Relaxed surfaces of BaSrMgTeO6 (F-43m)

Miller indices refer to the conventional cell with roughly a = 8.1 Å. A slab's termination, or an adsorbate's site, needn't be the most stable one. Unless it was free, the lattice is the bulk crystal's, which may come from another functional.

A (100) slab (3 Ba, 3 Mg, 18 O, 3 Sr and 3 Te atoms), relaxed in r2SCAN with the first 10 atoms held:
30
Lattice="5.6739 0 0 0 5.6739 0 0 0 25.9189" pbc="T T F"
Te 2.837 0 11.912
O 1.481 1.356 11.912
O 4.193 1.356 11.912
Mg 0 2.837 11.912
O 1.481 4.318 11.912
O 4.193 4.318 11.912
O 2.837 0 13.829
Sr 0 0 13.918
Ba 2.837 2.837 13.918
O 0 2.837 14.007
Mg 2.837 0 7.912
O 1.356 1.509 7.913
O 4.318 1.509 7.913
O 1.356 4.165 7.913
O 4.318 4.165 7.913
Te 0 2.837 8.013
Sr 2.837 2.837 9.828
Ba 0 0 9.883
O 0 2.837 9.889
O 2.837 0 9.961
O 1.358 1.476 15.941
O 4.316 1.476 15.941
Te 0 2.837 15.937
O 1.358 4.198 15.941
O 4.316 4.198 15.941
Mg 2.837 0 16.051
Sr 2.837 2.837 17.702
O 0 2.837 17.878
Ba 0 0 17.981
O 2.837 0 18.069

A (100) slab (6 Ba, 6 Mg, 36 O, 6 Sr and 6 Te atoms), relaxed in r2SCAN:
60
Lattice="8.024 0 0 0 8.024 0 0 0 27.8361" pbc="T T F"
O 2.093 2.265 7.913
O 5.931 5.759 7.913
Ba 0 4.012 8.007
Sr 4.012 4.012 8.299
Te 2.019 1.984 9.783
O 0.064 2.107 9.821
O 6.028 3.967 9.795
O 1.996 4.057 9.795
O 7.96 5.917 9.821
Te 6.005 6.04 9.783
O 3.968 2.102 9.897
O 4.056 5.922 9.897
O 2.066 0.095 9.967
O 5.959 7.929 9.967
Mg 6.023 1.904 10.059
Mg 2.001 6.12 10.059
O 1.97 2.106 11.733
O 6.054 5.918 11.733
Sr 4.012 0 11.815
Ba 0 0 11.858
Sr 0 4.012 11.859
Ba 4.012 4.012 11.935
O 6.037 2.027 12.009
O 1.987 5.997 12.009
O 6.016 0.08 13.882
Mg 1.998 2.006 13.918
O 4.095 2.006 13.918
Te 6.025 2.006 13.918
O 7.948 2.006 13.918
O 0.076 6.018 13.918
Te 1.999 6.018 13.918
O 3.929 6.018 13.918
Mg 6.026 6.018 13.918
O 2.008 7.944 13.882
O 6.016 3.932 13.954
O 2.008 4.092 13.954
O 6.037 1.985 15.827
O 1.987 6.039 15.827
Ba 4.012 0 15.901
Sr 0 0 15.977
Ba 0 4.012 15.978
Sr 4.012 4.012 16.021
O 1.97 1.906 16.103
O 6.054 6.118 16.103
Mg 6.023 2.108 17.777
Mg 2.001 5.916 17.777
O 3.968 1.91 17.939
O 2.066 3.917 17.869
O 5.959 4.107 17.869
O 4.056 6.114 17.939
O 6.028 0.045 18.041
O 0.064 1.905 18.015
O 7.96 6.119 18.015
O 1.996 7.979 18.041
Te 2.019 2.028 18.053
Te 6.005 5.996 18.053
Sr 4.012 0 19.537
Ba 0 0 19.829
O 2.093 1.747 19.923
O 5.931 6.277 19.923

A (100) slab (5 Ba, 5 Mg, 30 O, 5 Sr and 5 Te atoms), relaxed in r2SCAN with the first 20 atoms held:
50
Lattice="5.6739 0 0 0 5.6739 0 0 0 33.943" pbc="T T F"
O 2.837 0 13.829
Sr 0 0 13.918
Ba 2.837 2.837 13.918
O 0 2.837 14.007
Mg 2.837 0 15.924
O 1.356 1.481 15.924
O 4.318 1.481 15.924
Te 0 2.837 15.924
O 1.356 4.193 15.924
O 4.318 4.193 15.924
O 0 2.837 17.841
Ba 0 0 17.93
Sr 2.837 2.837 17.93
O 2.837 0 18.019
Te 2.837 0 19.936
O 1.481 1.356 19.936
O 4.193 1.356 19.936
Mg 0 2.837 19.936
O 1.481 4.318 19.936
O 4.193 4.318 19.936
Mg 2.837 0 7.907
O 1.356 1.509 7.911
O 4.318 1.509 7.911
O 1.356 4.165 7.911
O 4.318 4.165 7.911
Te 0 2.837 8.016
Sr 2.837 2.837 9.827
Ba 0 0 9.877
O 0 2.837 9.892
O 2.837 0 9.956
Te 2.837 0 11.903
O 1.476 1.357 11.903
O 4.198 1.357 11.903
Mg 0 2.837 11.936
O 1.476 4.317 11.903
O 4.198 4.317 11.903
Sr 0 0 21.946
O 2.837 0 21.866
Ba 2.837 2.837 21.922
O 0 2.837 22.028
O 1.357 1.476 23.96
O 4.317 1.476 23.96
Te 0 2.837 23.957
O 1.357 4.198 23.96
O 4.317 4.198 23.96
Mg 2.837 0 24.071
Sr 2.837 2.837 25.719
O 0 2.837 25.898
Ba 0 0 26.003
O 2.837 0 26.088

A (100) slab (10 Ba, 10 Mg, 60 O, 10 Sr and 10 Te atoms), relaxed in r2SCAN with the first 28 atoms held:
100
Lattice="8.024 0 0 0 8.024 0 0 0 35.8601" pbc="T T F"
O 6.018 2.006 15.835
O 2.006 6.018 15.835
Sr 0 0 15.924
Ba 4.012 0 15.924
Ba 0 4.012 15.924
Sr 4.012 4.012 15.924
O 2.006 2.006 16.013
O 6.018 6.018 16.013
O 2.006 0.089 17.93
O 0.089 2.006 17.93
Te 2.006 2.006 17.93
O 3.923 2.006 17.93
Mg 6.018 2.006 17.93
O 2.006 3.923 17.93
O 6.018 4.101 17.93
Mg 2.006 6.018 17.93
O 4.101 6.018 17.93
Te 6.018 6.018 17.93
O 7.935 6.018 17.93
O 6.018 7.935 17.93
O 2.006 2.006 19.847
O 6.018 6.018 19.847
Ba 0 0 19.936
Sr 4.012 0 19.936
Sr 0 4.012 19.936
Ba 4.012 4.012 19.936
O 6.018 2.006 20.025
O 2.006 6.018 20.025
O 2.091 2.271 7.902
O 5.933 5.753 7.902
Ba 0 4.012 7.996
Sr 4.012 4.012 8.289
Te 2.019 1.984 9.772
O 0.064 2.108 9.813
O 6.028 3.967 9.792
O 1.996 4.057 9.792
O 7.96 5.916 9.813
Te 6.005 6.04 9.772
O 2.064 0.096 9.949
O 3.968 2.103 9.884
O 4.056 5.922 9.884
O 5.96 7.928 9.949
Mg 6.023 1.902 10.054
Mg 2.001 6.122 10.054
O 1.971 2.099 11.723
O 6.053 5.925 11.723
Ba 0 0 11.847
Sr 4.012 0 11.807
Sr 0 4.012 11.848
Ba 4.012 4.012 11.918
O 6.031 1.998 12.005
O 1.993 6.026 12.005
O 6.032 0.071 13.903
Mg 2.002 2.01 13.89
O 4.093 1.991 13.899
Te 6.021 1.996 13.919
O 7.946 2.003 13.909
O 6.006 3.924 13.918
O 2.018 4.1 13.918
O 0.078 6.021 13.909
Te 2.003 6.028 13.919
O 3.931 6.034 13.899
Mg 6.022 6.014 13.89
O 1.992 7.953 13.903
O 6.006 0.088 21.942
Te 6.021 2.016 21.941
Te 2.003 6.008 21.941
O 2.018 7.936 21.942
Mg 2.002 2.002 21.97
O 4.093 2.021 21.961
O 7.946 2.009 21.951
O 6.032 3.941 21.957
O 1.992 4.083 21.957
O 0.078 6.015 21.951
O 3.931 6.003 21.961
Mg 6.022 6.022 21.97
Ba 4.012 0 23.942
O 6.031 2.014 23.855
O 1.993 6.01 23.855
Sr 0 0 24.012
Ba 0 4.012 24.013
O 1.971 1.913 24.137
Sr 4.012 4.012 24.053
O 6.053 6.111 24.137
Mg 6.023 2.11 25.806
Mg 2.001 5.914 25.806
O 2.064 3.916 25.911
O 5.96 4.108 25.911
O 0.064 1.904 26.047
O 3.968 1.91 25.976
O 4.056 6.115 25.976
O 7.96 6.12 26.047
O 6.028 0.045 26.068
Te 2.019 2.028 26.088
Te 6.005 5.996 26.088
O 1.996 7.979 26.068
Sr 4.012 0 27.571
Ba 0 0 27.864
O 2.091 1.741 27.958
O 5.933 6.283 27.958
